Relaxed surfaces of Ag2Nb3Se6 (Pbcn)

Miller indices refer to the conventional cell with roughly a = 10.6 Å, b = 6.1 Å, c = 15.2 Å. A slab's termination, or an adsorbate's site, needn't be the most stable one. Unless it was free, the lattice is the bulk crystal's, which may come from another functional.

A (001) slab (8 Ag, 12 Nb and 24 Se atoms), relaxed in r2SCAN:
44
Lattice="6.1199 0 0 0 10.6135 0 0 0 28.9611" pbc="T T F"
Ag 2.021 7.114 7.457
Ag 5.081 8.806 7.457
Se 4.109 0.091 9.079
Se 1.049 5.216 9.079
Se 4.147 6.986 9.08
Se 1.087 8.934 9.08
Se 1.059 1.806 9.15
Se 4.119 3.5 9.15
Nb 2.111 0.04 10.735
Nb 5.171 5.267 10.735
Nb 2.054 7.053 10.703
Nb 5.114 8.867 10.703
Nb 5.157 1.768 10.797
Nb 2.097 3.539 10.797
Se 4.103 7.075 12.303
Se 1.043 8.846 12.303
Se 1.116 1.715 12.438
Se 4.176 3.592 12.438
Se 1.04 5.387 12.397
Se 4.1 10.533 12.397
Ag 5.119 1.696 14.133
Ag 2.059 3.611 14.133
Ag 4.061 7.003 14.828
Ag 1.001 8.917 14.828
Se 1.944 7.021 16.523
Se 5.004 8.899 16.523
Se 2.02 0.081 16.564
Se 5.08 5.226 16.564
Se 5.077 1.768 16.658
Se 2.017 3.539 16.658
Nb 0.949 5.347 18.226
Nb 4.023 7.074 18.165
Nb 0.963 8.846 18.165
Nb 4.009 10.574 18.226
Nb 1.006 1.746 18.258
Nb 4.066 3.56 18.258
Se 2.001 7.113 19.811
Se 5.061 8.807 19.811
Se 5.033 1.68 19.881
Se 1.973 3.627 19.881
Se 5.07 5.397 19.882
Se 2.01 10.523 19.882
Ag 1.039 1.807 21.504
Ag 4.099 3.5 21.504

A (001) slab (16 Ag, 24 Nb and 48 Se atoms), relaxed in r2SCAN:
88
Lattice="6.1199 0 0 0 21.227 0 0 0 30.3398" pbc="T T F"
Ag 1.244 12.387 7.221
Ag 5.937 10.147 7.616
Ag 4.636 12.536 7.712
Ag 2.022 7.039 8.262
Se 4.209 7.048 9.723
Se 4.162 0.014 9.779
Se 4.106 3.481 9.818
Se 1.021 5.156 9.774
Se 1.003 8.937 9.758
Se 4.081 10.628 9.798
Se 4.105 14.129 9.813
Se 1.082 15.887 9.785
Se 4.151 17.675 9.757
Se 1.091 19.459 9.788
Se 1.053 1.757 9.856
Se 1.083 12.437 9.921
Nb 5.111 5.27 11.406
Nb 2.082 7.029 11.358
Nb 5.085 8.853 11.4
Nb 2.091 10.618 11.444
Nb 5.163 15.915 11.394
Nb 2.113 17.652 11.376
Nb 5.136 19.451 11.381
Nb 2.152 21.221 11.408
Nb 5.115 1.747 11.482
Nb 2.117 3.506 11.48
Nb 5.123 12.35 11.478
Nb 2.089 14.194 11.504
Se 1.023 5.367 13.039
Se 4.085 7.062 13.003
Se 1.033 8.795 12.983
Se 4.13 17.678 13.018
Se 1.074 19.435 12.989
Se 1.108 1.684 13.101
Se 4.173 3.585 13.134
Se 4.082 10.524 13.11
Se 1.092 12.32 13.133
Se 4.19 14.208 13.099
Se 1.03 16.014 13.088
Se 4.119 21.126 13.101
Ag 5.14 1.688 14.832
Ag 2.026 3.595 14.802
Ag 5.099 12.307 14.838
Ag 2.069 14.221 14.799
Ag 4.094 7.019 15.538
Ag 0.98 8.925 15.508
Ag 4.051 17.62 15.541
Ag 1.021 19.534 15.502
Se 2.038 0.089 17.229
Se 1.947 7.028 17.206
Se 5.012 8.929 17.239
Se 2.001 10.715 17.239
Se 1.93 17.633 17.241
Se 5.028 19.52 17.206
Se 2.035 3.551 17.336
Se 5.097 5.247 17.301
Se 1.99 14.163 17.321
Se 5.09 15.827 17.252
Se 5.087 1.818 17.357
Se 5.046 12.406 17.35
Nb 4.031 17.646 18.835
Nb 1.035 1.76 18.94
Nb 1.009 5.344 18.934
Nb 4.003 7.108 18.86
Nb 1.005 8.866 18.858
Nb 3.968 10.619 18.932
Nb 0.956 15.925 18.946
Nb 0.997 19.491 18.862
Nb 4.029 21.223 18.895
Nb 4.038 3.584 18.982
Nb 0.984 12.389 18.959
Nb 4.006 14.188 18.964
Se 5.037 19.404 20.419
Se 2.014 7.133 20.521
Se 5.067 8.857 20.484
Se 2.015 17.712 20.526
Se 2.039 21.212 20.541
Se 5.117 1.676 20.581
Se 1.911 3.566 20.617
Se 5.099 5.457 20.565
Se 1.958 10.599 20.561
Se 5.029 12.382 20.552
Se 1.969 14.166 20.583
Se 5.038 15.954 20.555
Ag 4.098 3.575 22.078
Ag 1.484 19.305 22.628
Ag 0.183 0.467 22.724
Ag 4.876 19.453 23.119
